Relaxed structures from a DFT study of these cases:
- (cyclopentadienyl)tris(dimethylamido)hafnium adsorbed on a full inhibitor layer of (dimethylamino)trimethylsilane (bound by SiMe3(NMe2) + H* → SiC3H9* + C2H7N; 2.5 per nm²), less one molecule per cell, on amorphous HfO2 with 6.7 OH per nm²
- the reaction O-H* + HfCp(NMe2)3 → O-Hf(C5H5)(NMe2)2* + HNMe2 (HfCp(NMe2)3 = (cyclopentadienyl)tris(dimethylamido)hafnium) at a full inhibitor layer of (dimethylamino)trimethylsilane (bound by SiMe3(NMe2) + H* → SiC3H9* + C2H7N; 2.5 per nm²), less one molecule per cell, on amorphous HfO2 with 6.7 OH per nm²
- the reaction O-[C3H9Si]* + HfCp(NMe2)3 → O-Hf(C5H5)(NMe2)2* + [C3H9Si]NMe2 (HfCp(NMe2)3 = (cyclopentadienyl)tris(dimethylamido)hafnium) at a full inhibitor layer of (dimethylamino)trimethylsilane (bound by SiMe3(NMe2) + H* → SiC3H9* + C2H7N; 2.5 per nm²) on amorphous HfO2 with 6.7 OH per nm²
- the reaction O-[C3H9Si]* + HfCp(NMe2)3 → O-Hf(C5H5)(NMe2)2* + [C3H9Si]NMe2 (HfCp(NMe2)3 = (cyclopentadienyl)tris(dimethylamido)hafnium) at a full inhibitor layer of (dimethylamino)trimethylsilane (bound by SiMe3(NMe2) + H* → SiC3H9* + C2H7N; 2.5 per nm²), less one molecule per cell, on amorphous HfO2 with 6.7 OH per nm²
- the reaction O-H* + HfCp(NMe2)3 → O-Hf(C5H5)(NMe2)2* + HNMe2 (HfCp(NMe2)3 = (cyclopentadienyl)tris(dimethylamido)hafnium) at a full inhibitor layer of (dimethylamino)trimethylsilane (bound by SiMe3(NMe2) + H* → SiC3H9* + C2H7N; 2.5 per nm²) on amorphous HfO2 with 6.7 OH per nm²
- (cyclopentadienyl)tris(dimethylamido)hafnium adsorbed on a full inhibitor layer of (dimethylamino)trimethylsilane (bound by SiMe3(NMe2) + H* → SiC3H9* + C2H7N; 2.5 per nm²) on amorphous HfO2 with 6.7 OH per nm²

They can include metastable forms and reference structures, such as a clean host or a free molecule. Learned potentials proposed many of the starting structures, and made any amorphous part.

A slab (C15H46Hf29N2O63Si2), relaxed in r2SCAN+rVV10 with the first 49 atoms held:
157
Lattice="11.0452 0 0 -0.3012 10.8186 0 0 0 32.5" pbc="T T F"
H 3.936 6.808 6
O 4.147 7.473 6.655
H 0.503 1.544 7.021
H 2.618 3.776 7.005
O 1.034 0.885 7.479
O 1.971 3.436 7.627
H 6.892 8.544 7.691
O 1.544 9.102 7.869
O 9.528 8.735 8.066
Hf 3.057 7.979 8.209
H 4.377 10.627 8.22
O 2.018 6.307 8.3
O 4.565 9.685 8.312
O 6.901 8.257 8.61
Hf -0.088 9.996 8.559
O 10.165 4.413 8.75
Hf 2.333 1.742 8.914
O 4.261 1.958 8.916
Hf 1.026 4.792 8.981
H 6.879 6.044 8.958
O 9.872 0.572 9.287
O 6.962 5.309 9.578
O 7.571 2.533 9.751
Hf 8.725 8.243 9.782
O 1.72 0.124 9.932
Hf 5.617 9.168 10.042
O 1.548 3.061 10.13
Hf 8.717 4.309 10.109
O 3.958 7.954 10.117
Hf 5.618 2.347 10.356
O 9.403 6.454 10.389
O 10.53 9.066 10.431
O 5.564 0.263 10.567
Hf 8.797 1.012 10.78
O 7.66 9.826 10.836
O 0.983 5.385 10.872
O 5.046 4.194 10.951
O 6.887 7.56 10.973
O 9.74 2.813 11.216
Hf 6.206 5.764 11.69
O 1.466 8.172 11.661
Hf 0.733 10.249 11.7
Hf -0.152 6.857 11.828
Hf 0.517 3.438 11.92
O 7.726 4.499 11.956
O 4.279 2.079 12.061
O 6.846 1.814 12.203
Hf 3.387 7.977 12.179
O 5.192 9.052 12.168
O 9.965 0.182 12.261
O 0.999 1.498 12.356
O 4.2 6.133 12.371
O 10.282 5.048 12.596
O 2.782 10.198 12.562
Hf 5.15 0.303 12.659
Hf 7.395 8.723 12.731
O 9.396 8.113 12.803
Hf 4.047 3.936 12.851
O 2.069 4.065 13.148
O 6.787 6.868 13.441
O 6.729 10.475 13.468
Hf 7.464 3.151 13.582
O 5.802 4.325 13.673
O 0.443 9.903 13.73
O 0.367 6.893 13.927
Hf 10.787 1.073 13.994
O -0.046 3.177 14.209
O 3.003 8.086 14.229
O 8.869 1.779 14.309
Hf 10.238 5.179 14.58
O 4.218 10.774 14.56
O 3.804 2.691 14.736
O 8.263 4.748 14.796
Hf 10.162 8.599 14.756
Hf 2.262 10.093 14.764
O 7.885 8.738 14.88
O 6.507 1.878 14.959
Hf 7.884 0.194 15.143
O 1.536 1.205 15.085
Hf 1.877 3.345 15.111
H 5.776 4.862 15.217
O 3.233 5.128 15.265
Hf 7.387 6.644 15.278
Hf 1.962 6.797 15.39
O 9.594 10.517 15.37
O 9.403 6.845 15.631
O 0.752 5.103 15.813
O 0.981 8.607 15.871
Hf 4.841 1.491 15.973
O 5.891 5.372 16.084
O 5.902 7.891 16.444
H 5.902 8.865 16.438
H 4.987 7.572 16.613
O 3.106 10.797 16.68
O 6.703 0.103 16.851
H 10.936 1.545 16.926
H 10.192 3.158 16.99
Hf 4.157 4.683 17.108
O 3.231 6.862 17.082
O 2.342 3.463 17.195
H 8.388 8.607 17.175
O 4.947 2.902 17.338
H 2.831 0.117 17.438
H 7.484 2.963 17.537
C 10.729 2.404 17.569
H 3.084 7.278 17.936
H 10.04 10.531 17.95
C 8.454 9.001 18.175
H 4.448 9.24 18.201
H 10.046 2.06 18.354
Si 1.248 3.035 18.366
C 7.633 3.204 18.591
C 9.323 10.035 18.584
H 8.573 3.768 18.687
Hf 7.215 0.125 18.785
H 0.268 5.237 18.755
H 6.809 3.865 18.881
H 1.56 0.658 18.985
O 4.376 5.335 18.971
H 3.045 1.58 19.318
H 6.903 7.85 19.269
C 7.673 8.604 19.279
C 4.347 9.39 19.277
C 1.953 1.609 19.364
N 7.663 2.009 19.423
C 0.858 4.552 19.37
H 3.277 9.569 19.472
H 1.768 5.076 19.666
N 5.144 10.515 19.719
H 4.619 8.452 19.791
C 9.09 10.272 19.958
H 0.285 4.326 20.272
H 1.665 1.66 20.417
H 5.146 2.782 20.357
H 7.128 5.672 20.358
C 8.07 9.393 20.39
H 9.898 0.189 20.564
Si 4.656 5.199 20.579
C 8.097 2.345 20.763
H 9.126 2.742 20.768
H 3.555 3.042 21.068
C 4.586 3.401 21.064
C 6.324 5.912 21.056
C 4.887 10.795 21.116
H 7.451 3.116 21.205
H 6.276 6.999 21.155
H 3.224 7.158 21.182
H 4.14 0.265 21.277
H 8.07 1.477 21.425
H 7.657 9.335 21.388
H 5.809 0.799 21.472
H 2.423 5.655 21.642
C 3.391 6.155 21.582
H 5.084 9.914 21.75
H 6.611 5.52 22.037
H 4.991 3.237 22.067
H 3.76 6.273 22.605

A slab (C6H30Hf28O63Si2), relaxed in r2SCAN+rVV10 with the first 49 atoms held:
129
Lattice="11.0452 0 0 -0.3012 10.8186 0 0 0 30" pbc="T T F"
H 3.936 6.808 6
O 4.147 7.473 6.655
H 0.503 1.544 7.021
H 2.618 3.776 7.005
O 1.034 0.885 7.479
O 1.971 3.436 7.627
H 6.892 8.544 7.691
O 1.544 9.102 7.87
O 9.528 8.735 8.066
Hf 3.057 7.979 8.209
H 4.377 10.627 8.22
O 2.018 6.307 8.3
O 4.565 9.685 8.312
O 6.901 8.257 8.61
Hf -0.088 9.996 8.559
O 10.165 4.413 8.75
Hf 2.333 1.742 8.914
O 4.261 1.958 8.916
Hf 1.026 4.792 8.981
H 6.879 6.044 8.958
O 9.872 0.572 9.287
O 6.962 5.309 9.578
O 7.571 2.533 9.751
Hf 8.725 8.243 9.782
O 1.72 0.124 9.932
Hf 5.617 9.168 10.042
O 1.548 3.061 10.13
Hf 8.717 4.309 10.109
O 3.958 7.954 10.117
Hf 5.618 2.347 10.356
O 9.403 6.454 10.389
O 10.53 9.066 10.431
O 5.564 0.263 10.567
Hf 8.797 1.012 10.78
O 7.66 9.826 10.836
O 0.983 5.385 10.872
O 5.046 4.194 10.951
O 6.887 7.56 10.973
O 9.74 2.813 11.216
Hf 6.206 5.764 11.69
O 1.466 8.172 11.661
Hf 0.733 10.249 11.7
Hf -0.152 6.857 11.828
Hf 0.517 3.438 11.92
O 7.726 4.499 11.956
O 4.279 2.079 12.061
O 6.846 1.814 12.203
Hf 3.387 7.977 12.179
O 5.192 9.052 12.168
O 9.968 0.179 12.263
O 0.997 1.493 12.352
O 4.18 6.123 12.352
Hf 5.159 0.299 12.63
O 10.286 5.042 12.596
O 2.785 10.19 12.553
Hf 7.382 8.691 12.748
Hf 4.044 3.956 12.825
O 9.406 8.105 12.796
O 2.073 4.001 13.149
O 6.753 6.889 13.474
O 6.711 10.467 13.472
Hf 7.482 3.154 13.589
O 5.807 4.317 13.623
O 0.444 9.914 13.73
O 0.386 6.881 13.915
Hf 10.789 1.072 13.995
O -0.054 3.163 14.215
O 3.002 8.11 14.238
O 8.862 1.751 14.277
O 4.479 0.038 14.534
Hf 10.24 5.159 14.58
Hf 10.15 8.614 14.745
O 8.294 4.707 14.838
Hf 2.249 10.084 14.756
O 3.871 2.787 14.856
O 7.927 8.766 14.858
O 6.537 1.887 15.016
H 5.74 4.945 14.988
Hf 7.892 0.16 15.13
O 1.561 1.231 15.081
Hf 1.877 3.349 15.115
O 3.205 5.214 15.137
Hf 7.458 6.674 15.385
Hf 1.915 6.816 15.369
O 9.61 10.531 15.395
O 9.485 6.85 15.621
O 0.756 5.051 15.819
Hf 4.851 1.434 15.944
O 5.841 5.4 15.9
O 0.985 8.639 15.863
O 6.503 0.018 16.706
O 3.102 10.769 16.695
Hf 4.173 4.852 16.943
H 5.962 9.96 17.035
O 6.902 7.485 17.141
O 2.515 3.489 17.171
O 2.989 6.656 17.17
H 10.484 2.791 17.265
H 2.78 0.061 17.418
O 5.11 2.928 17.42
H 0.332 1.281 17.476
H 7.511 8.111 17.541
C 0.066 2.223 17.962
H 5.856 3.02 18.018
H 3.038 7.203 17.957
Si 1.555 3.213 18.508
H 0.435 5.411 18.508
H 10.488 1.99 18.831
O 4.691 5.323 18.782
H 4.961 8.349 18.809
C 1.006 4.834 19.239
H 2.88 1.282 19.386
H 7.491 6.43 19.355
H 1.866 5.432 19.549
C 2.575 2.267 19.749
C 4.605 8.004 19.783
H 3.515 8.114 19.822
H 3.484 2.828 19.978
H 0.377 4.671 20.118
Si 5.143 6.229 20.064
C 6.993 6.128 20.278
H 7.298 5.104 20.51
H 5.009 8.675 20.546
H 2.025 2.121 20.682
H 7.345 6.768 21.091
H 3.224 5.6 21.532
C 4.313 5.568 21.605
H 4.602 4.53 21.789
H 4.602 6.15 22.485

A slab (C17H53Hf29N3O63Si2), relaxed in r2SCAN+rVV10 with the first 49 atoms held:
167
Lattice="11.0452 0 0 -0.3012 10.8186 0 0 0 32.5" pbc="T T F"
H 3.936 6.808 6
O 4.147 7.473 6.655
H 0.503 1.544 7.021
H 2.618 3.776 7.005
O 1.034 0.885 7.479
O 1.971 3.436 7.627
H 6.892 8.544 7.691
O 1.544 9.102 7.869
O 9.528 8.735 8.066
Hf 3.057 7.979 8.209
H 4.377 10.627 8.22
O 2.018 6.307 8.3
O 4.565 9.685 8.312
O 6.901 8.257 8.61
Hf -0.088 9.996 8.559
O 10.165 4.413 8.75
Hf 2.333 1.742 8.914
O 4.261 1.958 8.916
Hf 1.026 4.792 8.981
H 6.879 6.044 8.958
O 9.872 0.572 9.287
O 6.962 5.309 9.578
O 7.571 2.533 9.751
Hf 8.725 8.243 9.782
O 1.72 0.124 9.932
Hf 5.617 9.168 10.042
O 1.548 3.061 10.13
Hf 8.717 4.309 10.109
O 3.958 7.954 10.117
Hf 5.618 2.347 10.356
O 9.403 6.454 10.389
O 10.53 9.066 10.431
O 5.564 0.263 10.567
Hf 8.797 1.012 10.78
O 7.66 9.826 10.836
O 0.983 5.385 10.872
O 5.046 4.194 10.951
O 6.887 7.56 10.973
O 9.74 2.813 11.216
Hf 6.206 5.764 11.69
O 1.466 8.172 11.661
Hf 0.733 10.249 11.7
Hf -0.152 6.857 11.828
Hf 0.517 3.438 11.92
O 7.726 4.499 11.956
O 4.279 2.079 12.061
O 6.846 1.814 12.203
Hf 3.387 7.977 12.179
O 5.192 9.052 12.168
O 9.979 0.175 12.253
O 1.007 1.495 12.349
O 4.185 6.13 12.356
Hf 5.147 0.298 12.643
O 10.277 5.047 12.587
O 2.787 10.189 12.559
Hf 7.382 8.696 12.745
Hf 4.039 3.944 12.825
O 9.406 8.105 12.805
O 2.065 4.061 13.14
O 6.757 6.89 13.466
O 6.719 10.474 13.464
Hf 7.472 3.162 13.583
O 5.801 4.332 13.628
O 0.451 9.907 13.733
O 0.393 6.879 13.923
Hf 10.787 1.068 13.983
O -0.054 3.164 14.188
O 8.865 1.76 14.271
O 3.002 8.091 14.256
O 4.499 0.023 14.545
Hf 10.236 5.166 14.568
O 3.831 2.748 14.74
Hf 10.158 8.61 14.748
O 8.285 4.717 14.845
Hf 2.271 10.092 14.752
O 7.911 8.76 14.867
O 6.556 1.919 15.032
H 5.685 5 15.013
Hf 7.88 0.179 15.123
O 1.544 1.222 15.067
Hf 1.875 3.342 15.092
O 3.217 5.172 15.232
Hf 7.45 6.672 15.365
Hf 1.916 6.794 15.402
O 9.598 10.526 15.383
O 9.481 6.85 15.62
O 0.737 5.046 15.806
O 5.8 5.457 15.918
O 0.992 8.624 15.886
Hf 4.846 1.521 15.961
O 3.368 0.046 16.677
O 6.516 0.041 16.726
H 10.32 2.649 16.895
Hf 4.191 4.785 17.025
H 5.926 9.975 16.989
H 0.081 1.087 17.096
O 2.382 3.417 17.175
H 7.819 3.376 17.151
O 6.973 7.507 17.167
H 2.701 0.281 17.327
O 2.821 6.505 17.31
H 7.551 8.262 17.322
O 4.952 2.948 17.369
C 10.886 2.026 17.595
H 7.375 4.982 17.73
C 7.792 4.024 18.032
H 2.847 7.093 18.065
Si 1.34 2.87 18.321
H 4.796 8.189 18.261
H 3.301 9.142 18.334
H 10.215 1.797 18.429
H 8.802 4.17 18.412
H 6.111 3.079 18.54
H 0.334 5.058 18.605
H 7.984 1.604 18.805
O 4.982 5.48 18.794
H 4.799 9.863 18.843
H 8.203 6.675 18.927
C 4.238 8.924 18.851
N 6.943 3.419 19.084
H 1.841 0.58 19.175
H 3.275 1.615 19.269
C 0.7 4.309 19.313
C 2.192 1.59 19.412
H 9.627 5.817 19.534
H 6.702 8.228 19.541
C 7.656 2.254 19.622
C 8.759 6.411 19.829
H 10.913 3.99 19.947
H 1.427 4.803 19.954
H 8.531 2.588 20.185
H 2.76 6.263 20.204
H 1.653 7.636 20.205
H 7.019 1.667 20.279
H 9.161 7.342 20.259
Hf 5.984 5.093 20.384
H 1.987 1.751 20.473
H 5.04 2.081 20.571
Si 3.952 8.376 20.597
C 6.597 8.416 20.608
H 3.09 3.873 20.707
C 2.518 7.196 20.712
N 7.928 5.698 20.792
H 6.433 9.491 20.77
H 7.518 8.139 21.114
C 5.018 2.923 21.244
N 5.484 7.611 21.173
H 2.745 10.412 21.241
C 3.976 3.864 21.319
H 9.641 4.885 21.738
H 2.206 6.97 21.733
C 3.588 9.866 21.672
H 4.424 10.568 21.724
C 8.726 5.448 21.978
C 6.01 3.281 22.194
C 4.328 4.821 22.293
H 6.94 2.762 22.372
H 9.062 6.393 22.441
H 3.724 5.661 22.585
C 5.629 7.71 22.64
H 8.177 4.885 22.731
H 3.317 9.595 22.695
C 5.577 4.45 22.847
H 6.524 7.166 22.951
H 5.742 8.754 22.954
H 4.767 7.296 23.16
H 6.104 4.977 23.627

A slab (C12H38Hf29N2O63Si), relaxed in r2SCAN+rVV10 with the first 49 atoms held:
145
Lattice="11.0452 0 0 -0.3012 10.8186 0 0 0 32.5" pbc="T T F"
H 3.936 6.808 6
O 4.147 7.473 6.655
H 0.503 1.544 7.021
H 2.618 3.776 7.005
O 1.034 0.885 7.479
O 1.971 3.436 7.627
H 6.892 8.544 7.691
O 1.544 9.102 7.869
O 9.528 8.735 8.066
Hf 3.057 7.979 8.209
H 4.377 10.627 8.22
O 2.018 6.307 8.3
O 4.565 9.685 8.312
O 6.901 8.257 8.61
Hf -0.088 9.996 8.559
O 10.165 4.413 8.75
Hf 2.333 1.742 8.914
O 4.261 1.958 8.916
Hf 1.026 4.792 8.981
H 6.879 6.044 8.958
O 9.872 0.572 9.287
O 6.962 5.309 9.578
O 7.571 2.533 9.751
Hf 8.725 8.243 9.782
O 1.72 0.124 9.932
Hf 5.617 9.168 10.042
O 1.548 3.061 10.13
Hf 8.717 4.309 10.109
O 3.958 7.954 10.117
Hf 5.618 2.347 10.356
O 9.403 6.454 10.389
O 10.53 9.066 10.431
O 5.564 0.263 10.567
Hf 8.797 1.012 10.78
O 7.66 9.826 10.836
O 0.983 5.385 10.872
O 5.046 4.194 10.951
O 6.887 7.56 10.973
O 9.74 2.813 11.216
Hf 6.206 5.764 11.69
O 1.466 8.172 11.661
Hf 0.733 10.249 11.7
Hf -0.152 6.857 11.828
Hf 0.517 3.438 11.92
O 7.726 4.499 11.956
O 4.279 2.079 12.061
O 6.846 1.814 12.203
Hf 3.387 7.977 12.179
O 5.192 9.052 12.168
O 9.978 0.175 12.256
O 1.006 1.495 12.354
O 4.182 6.127 12.356
Hf 5.144 0.297 12.643
O 10.282 5.045 12.589
O 2.789 10.19 12.557
Hf 7.38 8.694 12.745
Hf 4.043 3.947 12.828
O 9.406 8.105 12.802
O 2.069 4.036 13.138
O 6.75 6.89 13.464
O 6.713 10.471 13.468
Hf 7.481 3.153 13.583
O 5.808 4.322 13.627
O 0.453 9.913 13.735
O 0.393 6.882 13.917
Hf 10.79 1.066 13.989
O -0.054 3.162 14.198
O 3.005 8.105 14.25
O 8.868 1.752 14.272
O 4.485 0.056 14.543
Hf 10.245 5.167 14.571
Hf 10.157 8.614 14.747
O 3.846 2.769 14.788
O 8.297 4.708 14.842
Hf 2.273 10.102 14.761
O 7.917 8.759 14.864
O 6.563 1.91 15.038
H 5.724 4.956 15.001
Hf 7.883 0.168 15.126
O 1.552 1.222 15.085
Hf 1.873 3.342 15.09
O 3.207 5.185 15.18
Hf 7.458 6.665 15.363
Hf 1.919 6.817 15.389
O 9.603 10.529 15.394
O 9.487 6.849 15.618
O 0.747 5.052 15.813
O 5.825 5.419 15.91
O 0.985 8.631 15.878
Hf 4.865 1.514 15.988
O 6.52 0.032 16.728
O 3.121 10.808 16.704
H 10.377 2.786 17.037
Hf 4.174 4.78 16.954
H 5.936 9.97 17.007
O 2.429 3.449 17.162
H 8.201 3.637 17.249
O 2.925 6.589 17.229
O 6.946 7.429 17.158
H 0.159 1.238 17.254
H 2.794 0.133 17.417
O 5.037 2.97 17.374
H 7.542 8.112 17.475
C 10.949 2.18 17.746
H 7.623 5.169 17.937
H 2.981 7.123 18.023
C 8.018 4.18 18.18
H 6.234 3.187 18.342
Si 1.426 3.04 18.401
H 7.963 1.583 18.629
H 10.285 1.948 18.583
H 8.955 4.305 18.728
H 0.385 5.245 18.65
O 4.692 5.389 18.857
N 7.039 3.442 19.017
H 2.044 0.781 19.241
C 0.951 4.594 19.323
H 3.393 1.917 19.388
C 2.313 1.808 19.508
C 7.602 2.166 19.481
H 6.13 7.98 19.547
H 1.833 5.154 19.644
H 7.869 8.258 19.691
H 6.834 1.586 19.989
H 8.432 2.344 20.168
H 0.338 4.381 20.205
Hf 5.886 4.914 20.226
C 6.989 7.844 20.204
N 7.178 6.442 20.506
H 2.067 1.926 20.566
H 9.277 6.514 20.681
H 4.854 1.982 21.09
H 3.035 3.943 21.147
H 6.843 8.434 21.123
C 8.393 6.215 21.261
H 8.516 5.153 21.505
C 4.975 2.942 21.567
C 4.005 3.964 21.615
H 8.41 6.777 22.208
C 6.118 3.387 22.287
C 4.558 5.055 22.33
H 7.028 2.824 22.438
H 4.069 5.998 22.528
C 5.854 4.682 22.77
H 6.531 5.303 23.336
